Relaxed surfaces of Gd5Ru2O12 (C2/m)

Miller indices refer to the conventional cell with roughly a = 12.4 Å, b = 5.8 Å, c = 7.4 Å, beta = 107.5°. A slab's termination, or an adsorbate's site, needn't be the most stable one. Unless it was free, the lattice is the bulk crystal's, which may come from another functional.

A (11-2) slab with Cl added as an adsorbate (1 Cl, 20 Gd, 48 O and 8 Ru atoms, net moment 1 μB), relaxed in r2SCAN with the first 56 atoms held:
77
Lattice="6.8843 0 0 0.0855 11.9571 0 0 0 27.1762" pbc="T T F"
O 1.387 2.336 6.481
O 5.598 1.542 6.824
O 2.114 11.559 6.84
Ru 0.421 0.649 6.978
O 5.405 5.671 6.986
O 2.178 7.533 7.027
O 6.386 10.931 7.103
Gd 4.836 3.583 7.608
Gd 0.668 5.988 7.659
Gd 4.34 7.574 7.674
Gd 1.295 9.521 7.728
Gd 4.303 11.764 7.72
O 2.614 4.466 8.074
Ru 1.625 2.712 8.338
O 6.589 7.871 8.438
O 3.541 9.666 8.408
O 3.347 1.834 8.46
O 6.875 3.765 8.492
O 0.65 1.044 8.816
O 3.856 6.64 9.589
O 4.536 3.929 9.936
O 1.175 5.876 9.943
Ru 2.9 4.965 10.014
O 1.057 9.966 9.961
O 4.773 11.799 9.963
O 1.923 3.263 10.341
Gd 0.317 7.886 10.682
Gd 3.246 10.169 10.672
Gd 3.734 1.784 10.826
Gd 6.967 11.954 10.784
Gd 6.662 4.074 10.875
O 5.078 8.728 11.233
O 2.207 0.153 11.522
Ru 4.07 6.984 11.516
O 5.924 1.981 11.555
O 5.782 6.098 11.586
O 2.455 8.04 11.576
O 3.097 5.318 11.949
O 6.351 10.904 12.727
O 3.438 2.284 13.121
O 0.108 8.183 13.101
O 3.665 10.124 13.09
O 0.271 4.112 13.154
Ru 5.378 9.239 13.16
O 4.37 7.494 13.444
Gd 2.7 0.191 13.801
Gd 5.628 2.481 13.85
Gd 2.48 4.268 13.892
Gd 6.201 6.053 14.005
Gd 2.247 8.337 13.994
O 0.555 1.002 14.335
O 4.827 0.336 14.74
O 4.675 4.423 14.713
O 1.507 6.257 14.715
O 1.388 10.346 14.733
Ru 6.548 11.257 14.662
O 5.59 9.587 15.086
O 1.821 3.183 15.902
O 2.489 0.479 16.179
O 6.015 2.42 16.203
O 2.852 8.357 16.236
Ru 0.873 1.57 16.326
O 5.898 6.57 16.257
O 6.844 11.774 16.597
Gd 5.183 4.443 16.941
Gd 1.239 6.723 16.937
Gd 5.096 8.655 17.008
Gd 1.896 10.236 17.021
Gd 4.523 0.688 17.067
O 3.068 5.303 17.441
O 0.371 8.707 17.632
O 4.043 10.557 17.683
O 3.786 2.738 17.799
O 0.46 4.679 17.768
Ru 2.126 3.723 17.899
O 1.113 1.958 18.103
Cl 2.286 4.033 20.147

A (11-2) slab with Cl added as an adsorbate (1 Cl, 20 Gd, 48 O and 8 Ru atoms, net moment 1 μB), relaxed in r2SCAN with the first 56 atoms held:
77
Lattice="6.8843 0 0 0.0855 11.9571 0 0 0 27.1762" pbc="T T F"
O 1.387 2.336 6.481
O 5.598 1.542 6.824
O 2.114 11.559 6.84
Ru 0.421 0.649 6.978
O 5.405 5.671 6.986
O 2.178 7.533 7.027
O 6.386 10.931 7.103
Gd 4.836 3.583 7.608
Gd 0.668 5.988 7.659
Gd 4.34 7.574 7.674
Gd 1.295 9.521 7.728
Gd 4.303 11.764 7.72
O 2.614 4.466 8.074
Ru 1.625 2.712 8.338
O 6.589 7.871 8.438
O 3.541 9.666 8.408
O 3.347 1.834 8.46
O 6.875 3.765 8.492
O 0.65 1.044 8.816
O 3.856 6.64 9.589
O 4.536 3.929 9.936
O 1.175 5.876 9.943
Ru 2.9 4.965 10.014
O 1.057 9.966 9.961
O 4.773 11.799 9.963
O 1.923 3.263 10.341
Gd 0.317 7.886 10.682
Gd 3.246 10.169 10.672
Gd 3.734 1.784 10.826
Gd 6.967 11.954 10.784
Gd 6.662 4.074 10.875
O 5.078 8.728 11.233
O 2.207 0.153 11.522
Ru 4.07 6.984 11.516
O 5.924 1.981 11.555
O 5.782 6.098 11.586
O 2.455 8.04 11.576
O 3.097 5.318 11.949
O 6.351 10.904 12.727
O 3.438 2.284 13.121
O 0.108 8.183 13.101
O 3.665 10.124 13.09
O 0.271 4.112 13.154
Ru 5.378 9.239 13.16
O 4.37 7.494 13.444
Gd 2.7 0.191 13.801
Gd 5.628 2.481 13.85
Gd 2.48 4.268 13.892
Gd 6.201 6.053 14.005
Gd 2.247 8.337 13.994
O 0.555 1.002 14.335
O 4.827 0.336 14.74
O 4.675 4.423 14.713
O 1.507 6.257 14.715
O 1.388 10.346 14.733
Ru 6.548 11.257 14.662
O 5.593 9.571 15.086
O 1.686 3.109 15.767
O 2.455 0.503 16.194
O 2.872 8.351 16.211
O 5.941 2.422 16.301
O 6.045 6.473 16.259
Ru 0.752 1.462 16.365
O 6.788 11.708 16.641
O 2.957 5.078 16.916
Gd 1.365 6.729 16.948
Gd 5.084 4.594 16.994
Gd 1.913 10.208 17.015
Gd 4.489 0.635 17.084
Gd 5.131 8.578 17.136
Ru 2.002 3.51 17.53
O 0.426 8.702 17.606
O 4.068 10.559 17.671
O 3.602 2.788 18.03
O 0.678 4.568 18.104
O 1.034 1.81 18.184
Cl 4.449 6.71 19.016

A (11-2) slab (20 Gd, 48 O and 8 Ru atoms), relaxed in r2SCAN with the first 56 atoms held:
76
Lattice="6.8843 0 0 0.0855 11.9571 0 0 0 27.1762" pbc="T T F"
O 1.387 2.336 6.481
O 5.598 1.542 6.824
O 2.114 11.559 6.84
Ru 0.421 0.649 6.978
O 5.405 5.671 6.986
O 2.178 7.533 7.027
O 6.386 10.931 7.103
Gd 4.836 3.583 7.608
Gd 0.668 5.988 7.659
Gd 4.34 7.574 7.674
Gd 1.295 9.521 7.728
Gd 4.303 11.764 7.72
O 2.614 4.466 8.074
Ru 1.625 2.712 8.338
O 6.589 7.871 8.438
O 3.541 9.666 8.408
O 3.347 1.834 8.46
O 6.875 3.765 8.492
O 0.65 1.044 8.816
O 3.856 6.64 9.589
O 4.536 3.929 9.936
O 1.175 5.876 9.943
Ru 2.9 4.965 10.014
O 1.057 9.966 9.961
O 4.773 11.799 9.963
O 1.923 3.263 10.341
Gd 0.317 7.886 10.682
Gd 3.246 10.169 10.672
Gd 3.734 1.784 10.826
Gd 6.967 11.954 10.784
Gd 6.662 4.074 10.875
O 5.078 8.728 11.233
O 2.207 0.153 11.522
Ru 4.07 6.984 11.516
O 5.924 1.981 11.555
O 5.782 6.098 11.586
O 2.455 8.04 11.576
O 3.097 5.318 11.949
O 6.351 10.904 12.727
O 3.438 2.284 13.121
O 0.108 8.183 13.101
O 3.665 10.124 13.09
O 0.271 4.112 13.154
Ru 5.378 9.239 13.16
O 4.37 7.494 13.444
Gd 2.7 0.191 13.801
Gd 5.628 2.481 13.85
Gd 2.48 4.268 13.892
Gd 6.201 6.053 14.005
Gd 2.247 8.337 13.994
O 0.555 1.002 14.335
O 4.827 0.336 14.74
O 4.675 4.423 14.713
O 1.507 6.257 14.715
O 1.388 10.346 14.733
Ru 6.548 11.257 14.662
O 5.591 9.583 15.087
O 1.827 3.22 15.86
O 2.488 0.5 16.184
O 6.014 2.432 16.216
O 2.858 8.351 16.239
Ru 0.853 1.553 16.339
O 5.906 6.557 16.267
O 6.834 11.756 16.602
Gd 1.268 6.702 16.948
Gd 5.146 4.459 16.957
Gd 5.106 8.648 17.002
Gd 1.895 10.235 17.018
Gd 4.526 0.682 17.067
O 3.062 5.295 17.579
O 0.385 8.689 17.649
Ru 2.058 3.62 17.696
O 4.041 10.551 17.691
O 3.765 2.725 17.85
O 0.448 4.665 17.835
O 1.093 1.932 18.195
